Relaxed structures from a DFT study of an O vacancy near the interface of amorphous HfO2 on amorphous InGa3Zn2O8

They can include metastable forms and reference structures, such as a clean host or a free molecule. Learned potentials proposed many of the starting structures, and made any amorphous part.

A reaction's end (Ga30HHf40In10O159Zn20, charge +1), relaxed in r2SCAN:
260
Lattice="11 0 0 0 11 0 0 0 25.96" pbc="T T T"
O 6.303 8.393 0.005
Ga 0.876 4.852 0.196
O 0.633 1.33 0.366
Ga 1.821 9.358 0.552
O 4.521 5.745 0.725
O 4.286 10.986 0.657
O 0.548 8.05 0.819
O 10.284 5.838 0.944
O 3.458 8.46 0.909
Zn 4.772 1.887 0.988
In 9.738 2.439 1.09
O 7.705 9.957 1.329
Zn 7.29 0.852 1.727
O 1.84 5.507 1.685
O 7.183 5.867 1.712
Zn 7.085 7.972 1.792
In 9.793 9.809 1.835
O 1.042 10.366 1.935
Ga 1.405 1.293 2.121
O 6.226 2.617 2.138
Zn 5.72 4.571 2.08
Ga 4.506 9.773 2.094
O 3.16 2.023 2.173
Ga 0.514 6.775 2.274
O 9.04 7.775 2.341
O 0.59 3.031 2.378
O 9.344 0.86 2.467
Ga 8.898 5.609 2.535
In 3.474 6.762 2.464
O 8.898 3.723 2.55
Zn 2.634 3.835 2.697
O 5.235 8.074 2.859
O 5.776 0.055 2.982
O 1.716 7.858 3.159
O 4.248 4.887 3.369
O 3.35 10.167 3.479
Zn 7.555 2.872 3.625
O 10.594 5.794 3.561
Zn 4.059 1.013 3.702
Ga 1.511 9.667 3.73
Ga 0.167 4.065 3.886
O 10.308 9.638 3.99
O 1.179 0.759 4.06
O 8.177 6.037 4.301
In 10.089 0.796 4.498
In 9.06 7.942 4.495
Ga 6.749 10.645 4.469
O 1.901 4.253 4.567
Ga 5.458 7.868 4.711
O 7.104 8.88 4.692
O 8.027 0.965 4.937
O 3.477 6.877 4.863
O 10.233 2.962 5.028
O 6.616 3.54 5.115
Ga 3.476 5.027 5.159
O 3.694 1.985 5.26
Ga 7.216 5.176 5.566
O 1.622 9.319 5.589
O 5.898 6.427 5.726
O 5.871 0.241 5.974
In 1.908 1.27 6.006
Ga 2.75 8.009 6.095
Zn 5.076 2.885 6.186
O 4.564 8.679 6.329
O 10.821 0.333 6.545
O 9.723 7.899 6.465
Zn 0.004 9.321 6.653
Ga 7.469 1.105 6.763
Ga 10.424 3.39 6.8
O 4.088 4.522 6.841
Ga 4.73 10.37 7.091
O 1.048 2.665 7.312
O 10.512 5.142 7.278
O 7.922 5.17 7.3
O 3.03 0.03 7.381
Zn 5.629 7.223 7.417
O 6.321 2.303 7.591
O 9.089 2.305 7.591
Ga 9.107 6.6 7.617
O 2.022 7.412 7.677
O 8.318 10.754 7.794
Ga 9.949 0.61 8.208
Zn 0.919 5.868 8.237
O 7.391 7.626 8.236
O 0.369 9.834 8.645
O 5.773 10.363 8.594
In 7.683 3.586 8.715
Ga 4.207 4.652 8.77
Ga 7.435 9.404 8.839
O 4.538 6.647 8.906
Ga 2.181 10.347 8.873
Zn 1.746 2.661 9.021
O 3.759 2.854 9.123
Zn 5.504 1.462 9.164
O 10.18 6.889 9.212
Ga 2.826 7.387 9.408
O 3.439 9.169 9.528
O 5.993 4.597 9.595
O 2.348 5.46 9.566
O 1.956 0.775 9.97
O 9.952 1.009 10.05
Ga 10.694 8.689 9.987
O 7.176 2.025 10.123
O 8.921 9.352 10.125
In 6.356 6.61 10.163
O 8.81 4.153 10.515
O 6.403 8.796 10.487
O 1.319 7.841 10.567
Ga 9.551 5.853 10.687
Ga 4.837 9.841 10.652
O 4.849 0.658 10.76
O 1.143 3.148 10.777
Ga 8.334 0.884 10.97
In 3.366 2.02 11.136
Zn 0.527 0.453 11.173
O 8.167 6.869 11.204
Ga 1.855 4.849 11.375
Zn 7.237 3.397 11.663
O 3.532 4.05 11.657
O 10.984 5.31 11.679
Ga 7.934 8.786 11.679
O 0.068 9.61 11.823
O 5.276 6.53 11.943
In 10.337 3.088 12.037
O 7.652 10.675 12.184
O 4.421 9.263 12.344
O 8.456 2.03 12.492
Ga 1.122 8.047 12.458
Ga 4.8 4.934 12.556
O 2.089 6.346 12.782
O 2.991 1.033 12.912
O 0.149 1.271 12.918
O 6.013 3.645 13.115
Zn 5.68 8.018 13.163
O 1.301 3.745 13.394
O 10.573 7.418 13.38
O 7.574 8.29 13.398
Zn 10.392 10.39 13.447
Zn 3.425 10.22 13.578
O 9.653 4.19 13.753
Hf 0.198 5.515 13.839
Hf 7.462 0.765 14.022
O 2.072 8.642 14.03
Hf 1.784 2.009 14.122
O 4.239 5.267 14.343
Zn 8.954 7.552 14.525
Hf 3.121 6.953 14.66
O 8.868 10.663 14.695
O 4.878 7.961 14.934
H 5.761 1.925 15.029
O 0.295 10.552 15.128
Hf 5.315 3.842 15.195
O 6.064 10.663 15.166
O 8.48 2.118 15.294
O 1.602 5.724 15.318
O 3.021 10.788 15.399
O 3.34 2.68 15.48
O 7.035 4.925 15.564
O 9.968 5.938 15.566
Hf 8.888 4.145 15.693
O 0.691 1.941 15.83
Hf 9.959 0.851 16.085
O 7.957 7.906 16.15
Hf 1.507 9.424 16.175
Hf 4.588 0.684 16.311
Hf 6.143 8.827 16.342
O 2.671 7.686 16.574
O 10.916 8.078 16.763
O 10.925 4.044 16.941
Hf 0.568 6.149 17.019
Hf 1.862 2.977 17.2
O 5.265 4.004 17.166
O 4.706 9.862 17.456
O 9.958 10.409 17.524
O 5.464 7.281 17.57
O 6.005 1.221 17.673
O 8.396 4.32 17.657
Hf 6.776 5.623 17.82
Hf 9.054 8.512 17.792
O 3.482 1.792 17.897
O 9.55 1.86 17.853
O 2.072 10.126 17.903
O 2.117 4.843 17.979
O 7.326 9.656 17.968
Hf 3.629 8.115 18.405
O 1.042 1.824 18.641
O 8.171 6.845 18.693
Hf 10.044 3.668 18.838
Hf 5.276 2.832 18.865
O 10.716 5.769 18.861
O 1.655 7.575 19.028
Hf 10.139 0.481 19.245
Hf 6.535 0.047 19.328
Hf 2.692 0.481 19.372
O 6.075 4.774 19.459
O 3.822 6.447 19.617
O 10.084 8.421 19.57
O 6.969 2.126 19.833
Hf 1.772 5.665 19.898
O 4.675 0.959 20.007
O 3.442 9.469 20.01
O 8.442 10.835 20.145
O 8.824 4.524 20.198
O 0.798 10.772 20.194
O 0.711 3.951 20.302
O 4.163 3.451 20.444
Hf 9.43 6.476 20.436
O 9.861 2.123 20.458
Hf 0.873 8.762 20.548
O 6.203 9.803 20.971
O 2.37 1.618 21.141
Hf 4.729 5.345 21.172
Hf 7.651 3.295 21.33
O 0.379 6.775 21.273
O 8.07 7.688 21.335
Hf 0.567 2.354 21.52
O 2.658 5.609 21.72
Hf 8.148 9.629 21.845
Hf 4.403 9.064 21.854
Hf 4.211 2.034 22.038
O 6.621 4.91 21.994
O 5.307 7.198 21.991
O 10.295 9.465 21.962
O 2.308 8.441 22.075
O 9.109 5.658 22.43
O 6.23 2.159 22.51
O 4.225 10.975 22.517
O 4.234 3.997 22.906
Hf 7.244 6.671 22.948
O 8.71 2.818 22.977
O 0.475 3.505 23.128
Hf 1.652 6.774 23.07
O 0.439 0.954 23.219
O 7.237 8.704 23.509
O 8.702 10.768 23.509
Hf 10.702 10.172 23.773
Hf 9.647 4.408 23.908
O 3.176 1.723 24.022
O 0.363 8.214 23.967
O 4.286 8.926 24.004
Hf 7.106 2.2 24.419
O 3.118 6.372 24.391
O 0.33 5.798 24.505
O 5.811 5.977 24.465
Hf 3.928 10.862 24.556
O 6.073 0.306 24.679
Hf 1.269 2.194 24.659
O 8.523 6.522 24.705
Hf 4.148 4.492 24.801
O 1.917 10.292 24.944
O 8.032 3.918 25.099
Hf 7.512 9.972 25.165
O 5.421 3.002 25.402
Hf 10.215 7.361 25.393
Hf 4.646 7.467 25.36
O 10.683 3.501 25.531
O 2.337 3.832 25.474
O 9.623 9.412 25.517
Zn 7.21 5.492 25.815
O 8.207 1.26 25.888

A reaction's end (Ga30HHf40In10O159Zn20, charge +1), relaxed in r2SCAN:
260
Lattice="11 0 0 0 11 0 0 0 25.96" pbc="T T T"
O 6.283 8.371 0.002
Ga 0.852 4.826 0.205
O 0.624 1.325 0.377
Ga 1.807 9.342 0.548
O 4.511 5.722 0.727
O 4.27 10.979 0.656
O 0.528 8.04 0.813
O 3.447 8.444 0.908
Zn 4.761 1.878 0.984
O 10.263 5.815 0.956
In 9.723 2.427 1.087
O 7.682 9.954 1.317
Zn 7.269 0.846 1.704
O 1.829 5.501 1.681
O 7.177 5.855 1.704
Zn 7.078 7.96 1.783
In 9.78 9.809 1.816
O 1.038 10.358 1.929
Ga 1.404 1.29 2.123
O 6.214 2.612 2.132
Zn 5.71 4.566 2.085
Ga 4.497 9.765 2.089
O 3.158 2.023 2.181
Ga 0.505 6.77 2.268
O 9.037 7.781 2.317
O 0.592 3.035 2.373
O 9.334 0.85 2.458
O 8.887 3.709 2.55
Ga 8.894 5.594 2.521
In 3.464 6.761 2.461
Zn 2.639 3.837 2.704
O 5.231 8.07 2.854
O 5.765 0.052 2.98
O 1.705 7.849 3.16
O 4.245 4.904 3.381
O 3.342 10.154 3.477
Zn 7.545 2.849 3.62
O 10.587 5.795 3.561
Zn 4.049 1.001 3.704
Ga 1.499 9.658 3.723
Ga 0.179 4.071 3.88
O 10.316 9.638 3.975
O 1.178 0.754 4.054
O 8.17 6.054 4.273
In 10.092 0.801 4.485
In 9.073 7.946 4.475
Ga 6.757 10.645 4.454
O 1.908 4.273 4.571
Ga 5.46 7.875 4.704
O 7.112 8.881 4.682
O 8.027 0.98 4.916
O 3.474 6.906 4.88
O 10.251 2.968 5.023
O 6.599 3.555 5.092
Ga 3.474 5.059 5.171
O 3.686 1.938 5.285
Ga 7.215 5.187 5.532
O 1.639 9.346 5.596
O 5.893 6.429 5.716
O 5.892 0.238 5.97
In 1.911 1.191 6.024
Ga 2.777 8.048 6.122
Zn 5.058 2.898 6.163
O 4.597 8.691 6.343
O 9.749 7.905 6.445
O 10.823 0.319 6.535
Ga 7.469 1.117 6.747
Zn 0.029 9.319 6.681
Ga 10.478 3.404 6.787
O 4.086 4.532 6.852
Ga 4.77 10.38 7.107
O 1.066 2.62 7.314
O 10.556 5.149 7.293
O 7.944 5.205 7.257
Zn 5.673 7.234 7.409
O 3.062 10.994 7.426
O 9.107 2.326 7.544
O 6.322 2.331 7.557
Ga 9.137 6.618 7.602
O 2.075 7.464 7.723
O 8.331 10.775 7.781
Ga 9.955 0.652 8.179
O 7.413 7.651 8.243
Zn 0.953 5.91 8.256
In 7.714 3.613 8.634
O 5.796 10.403 8.618
O 0.438 9.835 8.656
Ga 4.225 4.667 8.785
Ga 7.462 9.432 8.845
O 4.582 6.654 8.903
Ga 2.243 10.335 8.942
Zn 1.79 2.659 9.014
Zn 5.489 1.508 9.153
O 3.795 2.87 9.151
O 10.217 6.923 9.189
Ga 2.881 7.401 9.459
O 6.048 4.609 9.643
O 2.39 5.483 9.588
O 3.487 9.184 9.703
O 1.988 0.794 9.989
O 9.97 1.039 10.011
O 7.213 2.04 10.033
Ga 10.739 8.713 9.991
O 8.967 9.351 10.11
In 6.361 6.658 10.185
O 8.873 4.188 10.423
O 6.45 8.843 10.509
O 1.341 7.84 10.594
O 1.131 3.178 10.74
Ga 9.575 5.898 10.651
O 4.891 0.735 10.803
Ga 4.92 9.912 10.758
Ga 8.359 0.939 10.937
Zn 0.524 0.482 11.158
In 3.357 2.023 11.198
O 8.177 6.879 11.201
Zn 7.162 3.503 11.447
Ga 1.854 4.838 11.388
O 3.544 4.053 11.67
O 10.994 5.37 11.675
Ga 7.995 8.826 11.684
O 0.108 9.638 11.847
O 5.149 6.656 11.909
In 10.283 3.191 11.965
O 7.789 10.717 12.177
O 8.364 2.157 12.431
Ga 4.753 5.031 12.549
Ga 1.142 8.063 12.477
O 4.728 9.521 12.551
O 10.956 1.332 12.826
O 2.132 6.353 12.818
O 2.766 0.963 12.897
O 6.167 3.924 12.988
Zn 5.757 7.988 13.214
O 1.298 3.768 13.317
O 10.611 7.454 13.41
O 7.643 8.29 13.391
Zn 10.355 10.413 13.451
Zn 3.343 10.241 13.581
O 9.722 4.222 13.783
Hf 0.253 5.558 13.854
Hf 7.536 0.985 13.953
O 2.143 8.646 14.03
Hf 1.539 1.994 14.073
H 5.592 10.23 14.334
O 4.312 5.239 14.386
Zn 8.946 7.489 14.549
Hf 3.187 6.924 14.702
O 8.879 10.744 14.703
O 4.929 7.976 14.972
Hf 5.718 3.959 15.061
O 6.051 10.651 15.09
O 0.481 10.751 15.051
O 8.474 2.199 15.288
O 1.653 5.702 15.359
O 3.02 2.527 15.478
O 3.299 10.644 15.505
O 7.291 5.038 15.581
O 10.061 5.991 15.594
O 0.413 2.163 15.757
Hf 9.129 4.139 15.777
Hf 9.93 0.847 16.107
Hf 4.499 1.118 16.117
Hf 1.575 9.473 16.147
O 7.937 7.855 16.171
Hf 6.135 8.745 16.518
O 2.705 7.69 16.594
O 10.991 8.129 16.706
O 5.386 3.842 17.019
O 10.94 4.132 17.021
Hf 0.679 6.226 17.087
Hf 1.795 3.022 17.152
O 5.463 7.108 17.522
O 10.089 10.387 17.497
O 5.873 1.125 17.573
O 8.436 4.256 17.693
Hf 9.134 8.492 17.747
Hf 6.859 5.574 17.818
O 9.484 1.829 17.868
O 3.447 1.904 17.887
O 7.478 9.704 17.863
O 2.136 10.139 17.873
O 2.158 4.848 18.01
O 4.952 9.598 18.006
Hf 3.635 8.046 18.472
O 0.998 1.824 18.567
O 8.204 6.837 18.677
Hf 5.251 2.8 18.821
Hf 10.045 3.637 18.888
O 10.721 5.758 18.889
O 1.619 7.508 18.979
Hf 6.37 10.896 19.222
Hf 10.026 0.418 19.255
Hf 2.623 0.514 19.325
O 6.048 4.723 19.408
O 10.111 8.424 19.542
O 3.813 6.434 19.682
O 6.896 2.048 19.773
Hf 1.746 5.615 19.939
O 4.588 0.91 19.967
O 3.191 9.407 20.097
O 8.331 10.771 20.11
O 8.819 4.508 20.233
O 0.736 10.786 20.161
O 0.69 3.903 20.325
O 4.162 3.42 20.437
Hf 9.438 6.481 20.443
O 9.812 2.081 20.46
Hf 0.936 8.77 20.535
O 6.111 9.731 20.942
O 2.323 1.61 21.137
Hf 4.72 5.297 21.198
Hf 7.602 3.221 21.272
O 0.389 6.778 21.263
O 8.032 7.671 21.306
Hf 0.514 2.289 21.543
O 2.634 5.571 21.752
Hf 8.082 9.608 21.815
Hf 4.334 9.027 21.873
O 10.258 9.461 21.927
Hf 4.177 1.998 22.015
O 6.626 4.876 21.966
O 5.272 7.161 22.012
O 2.255 8.42 22.162
O 9.124 5.695 22.446
O 6.203 2.119 22.483
O 4.189 10.949 22.512
O 8.679 2.807 22.934
O 4.227 3.963 22.905
Hf 7.224 6.652 22.938
O 0.45 3.476 23.127
Hf 1.608 6.738 23.092
O 0.405 0.925 23.229
O 7.199 8.678 23.494
O 8.656 10.744 23.486
Hf 10.648 10.136 23.746
Hf 9.624 4.384 23.883
O 3.149 1.705 24.013
O 0.293 8.181 23.96
O 4.268 8.91 24.011
Hf 7.086 2.18 24.395
O 3.091 6.349 24.405
O 0.296 5.774 24.523
O 5.785 5.946 24.457
Hf 3.904 10.849 24.555
O 6.051 0.29 24.671
Hf 1.248 2.173 24.662
O 8.479 6.519 24.715
Hf 4.127 4.468 24.799
O 1.903 10.272 24.942
O 8.004 3.905 25.063
Hf 7.481 9.947 25.151
O 5.404 2.98 25.391
Hf 10.172 7.341 25.405
Hf 4.628 7.442 25.355
O 10.653 3.483 25.522
O 2.314 3.809 25.476
O 9.587 9.399 25.508
Zn 7.183 5.466 25.81
O 8.19 1.259 25.873

A reaction's end (Ga30HHf40In10O159Zn20, charge +1), relaxed in HSE06:
260
Lattice="11 0 0 0 11 0 0 0 25.96" pbc="T T T"
O 6.305 8.396 0.005
Ga 0.873 4.863 0.18
O 0.634 1.339 0.376
Ga 1.816 9.358 0.561
O 4.515 5.759 0.72
O 4.294 10.991 0.656
O 0.556 8.043 0.812
O 10.282 5.85 0.935
O 3.458 8.47 0.906
Zn 4.761 1.895 0.994
In 9.745 2.442 1.1
O 7.715 9.963 1.318
Zn 7.292 0.854 1.718
O 1.834 5.505 1.673
O 7.186 5.866 1.713
Zn 7.082 7.972 1.792
In 9.781 9.814 1.849
O 1.024 10.362 1.939
Ga 1.397 1.289 2.132
O 6.221 2.62 2.141
Zn 5.713 4.581 2.086
Ga 4.501 9.779 2.093
O 3.147 2.023 2.18
Ga 0.514 6.769 2.265
O 0.583 3.018 2.395
In 3.467 6.766 2.449
O 9.036 7.783 2.352
O 9.344 0.865 2.474
O 8.898 3.729 2.545
Ga 8.898 5.614 2.541
Zn 2.618 3.839 2.695
O 5.217 8.078 2.86
O 5.772 0.052 2.983
O 1.72 7.854 3.141
O 4.228 4.906 3.36
O 10.597 5.784 3.544
O 3.335 10.174 3.463
Zn 7.551 2.882 3.622
Zn 4.043 1.013 3.704
Ga 1.508 9.66 3.725
Ga 0.16 4.06 3.889
O 10.285 9.642 3.989
O 1.169 0.75 4.074
O 8.191 6.042 4.309
In 10.084 0.793 4.502
In 9.038 7.955 4.498
Ga 6.741 10.648 4.47
O 1.895 4.26 4.564
Ga 5.442 7.87 4.707
O 7.088 8.882 4.678
O 8.024 0.954 4.946
O 3.473 6.886 4.868
O 10.238 2.957 5.035
O 6.61 3.56 5.105
Ga 3.46 5.042 5.15
O 3.688 1.963 5.279
Ga 7.217 5.188 5.568
O 1.604 9.297 5.575
O 5.901 6.439 5.721
O 5.868 0.236 5.975
In 1.901 1.267 6.01
Ga 2.747 8.014 6.098
Zn 5.074 2.896 6.179
O 4.557 8.685 6.322
O 10.801 0.327 6.549
O 9.711 7.897 6.458
Zn -0.001 9.319 6.659
Ga 7.456 1.099 6.763
Ga 10.423 3.388 6.803
O 4.077 4.529 6.827
Ga 4.723 10.371 7.088
O 1.033 2.638 7.318
O 10.517 5.136 7.28
O 7.93 5.171 7.295
O 3.017 0.013 7.373
Zn 5.629 7.231 7.414
O 6.323 2.305 7.588
O 9.082 2.316 7.596
Ga 9.11 6.597 7.614
O 2.029 7.414 7.676
O 8.302 10.763 7.802
Ga 9.926 0.627 8.197
Zn 0.911 5.887 8.243
O 7.384 7.63 8.235
O 0.383 9.822 8.648
O 5.768 10.36 8.585
In 7.675 3.594 8.716
Ga 4.206 4.665 8.754
Ga 7.431 9.4 8.838
O 4.531 6.657 8.903
Ga 2.181 10.352 8.879
Zn 1.752 2.664 9.023
O 3.755 2.875 9.133
Zn 5.514 1.468 9.168
O 10.172 6.885 9.211
Ga 2.823 7.392 9.407
O 3.429 9.174 9.544
O 5.99 4.622 9.555
O 2.348 5.465 9.569
O 1.961 0.783 9.97
O 9.939 0.993 10.036
Ga 10.698 8.689 9.985
O 7.172 2.046 10.134
O 8.922 9.337 10.119
In 6.344 6.615 10.162
O 8.798 4.161 10.512
O 6.398 8.802 10.481
O 1.315 7.832 10.568
O 4.837 0.66 10.747
Ga 9.539 5.853 10.685
Ga 4.834 9.846 10.651
O 1.115 3.161 10.771
Ga 8.334 0.908 10.97
In 3.37 2.022 11.132
Zn 0.516 0.462 11.158
O 8.153 6.872 11.185
Ga 1.842 4.848 11.367
Zn 7.261 3.413 11.691
O 3.508 4.038 11.682
O 10.973 5.323 11.68
Ga 7.93 8.792 11.662
O 0.081 9.61 11.816
O 5.271 6.514 11.936
In 10.353 3.098 12.065
O 7.66 10.689 12.172
O 4.432 9.278 12.344
O 8.474 2.034 12.494
Ga 1.121 8.045 12.456
Ga 4.784 4.929 12.562
O 2.081 6.345 12.785
O 2.999 1.057 12.911
O 0.165 1.274 12.914
O 6.005 3.653 13.123
Zn 5.678 8.012 13.148
O 1.267 3.749 13.39
O 10.576 7.427 13.385
O 7.573 8.297 13.376
Zn 10.429 10.406 13.447
Zn 3.423 10.235 13.569
O 9.636 4.207 13.749
Hf 0.193 5.524 13.835
Hf 7.475 0.754 14.018
O 2.078 8.644 14.028
Hf 1.797 2.026 14.125
O 4.244 5.272 14.348
Zn 8.951 7.568 14.509
Hf 3.12 6.953 14.659
O 8.885 10.667 14.682
O 4.888 7.95 14.927
H 5.739 1.915 15.031
O 0.295 10.538 15.149
Hf 5.303 3.84 15.207
O 6.086 10.655 15.176
O 8.489 2.108 15.293
O 1.595 5.738 15.314
O 3.015 10.813 15.39
O 3.3 2.737 15.482
O 7.031 4.906 15.582
O 9.97 5.926 15.567
Hf 8.889 4.135 15.693
O 0.693 1.938 15.821
Hf 9.965 0.842 16.087
O 7.979 7.915 16.146
Hf 1.522 9.415 16.179
Hf 4.608 0.623 16.34
Hf 6.155 8.796 16.338
O 2.686 7.686 16.57
O 10.928 8.068 16.78
O 10.924 4.03 16.942
Hf 0.553 6.127 17.012
Hf 1.868 2.967 17.193
O 5.27 3.991 17.178
O 4.71 9.835 17.424
O 9.952 10.402 17.529
O 5.479 7.261 17.569
O 6.016 1.204 17.692
O 8.406 4.312 17.657
Hf 6.779 5.595 17.83
Hf 9.055 8.506 17.8
O 3.493 1.778 17.887
O 9.566 1.851 17.855
O 2.106 10.107 17.902
O 2.105 4.838 17.97
O 7.319 9.635 17.982
Hf 3.634 8.095 18.409
O 1.059 1.788 18.63
O 8.177 6.83 18.691
Hf 10.051 3.656 18.841
Hf 5.279 2.812 18.873
O 10.725 5.758 18.869
O 1.67 7.574 19.05
Hf 10.165 0.476 19.241
Hf 6.558 0.043 19.347
Hf 2.699 0.47 19.371
O 6.091 4.742 19.472
O 3.823 6.415 19.602
O 10.079 8.402 19.579
O 6.972 2.114 19.852
Hf 1.771 5.658 19.892
O 4.68 0.955 20.008
O 3.506 9.457 19.996
O 8.465 10.825 20.145
O 8.835 4.505 20.2
O 0.819 10.743 20.181
O 0.723 3.935 20.293
Hf 9.426 6.464 20.434
O 9.896 2.106 20.452
O 4.17 3.442 20.45
Hf 0.856 8.745 20.561
O 6.228 9.818 20.993
O 2.373 1.609 21.14
Hf 4.719 5.339 21.175
Hf 7.626 3.314 21.336
O 0.376 6.763 21.28
O 8.082 7.687 21.344
Hf 0.578 2.354 21.527
O 2.656 5.613 21.715
Hf 4.419 9.07 21.852
Hf 8.167 9.627 21.851
Hf 4.208 2.03 22.043
O 6.603 4.922 22.002
O 5.307 7.202 21.979
O 10.31 9.468 21.97
O 2.316 8.439 22.059
O 9.089 5.645 22.425
O 6.222 2.174 22.522
O 4.228 10.977 22.524
O 4.221 3.995 22.907
Hf 7.241 6.677 22.946
O 8.694 2.828 22.97
O 0.467 3.5 23.136
Hf 1.659 6.78 23.066
O 0.445 0.957 23.229
O 7.245 8.707 23.507
O 8.719 10.756 23.518
Hf 10.717 10.173 23.784
Hf 9.644 4.407 23.904
O 3.17 1.718 24.028
O 0.376 8.217 23.968
O 4.286 8.931 24.003
Hf 7.098 2.214 24.427
O 3.123 6.378 24.388
O 0.33 5.801 24.495
O 5.809 5.987 24.467
Hf 3.931 10.863 24.559
O 6.084 0.311 24.684
Hf 1.268 2.202 24.669
O 8.532 6.53 24.694
Hf 4.146 4.504 24.795
O 1.92 10.294 24.958
O 8.027 3.931 25.086
Hf 7.521 9.972 25.16
O 5.413 3.015 25.407
Hf 10.222 7.365 25.389
Hf 4.648 7.476 25.361
O 10.679 3.507 25.538
O 2.334 3.841 25.465
O 9.634 9.41 25.521
Zn 7.223 5.509 25.81
O 8.211 1.288 25.894
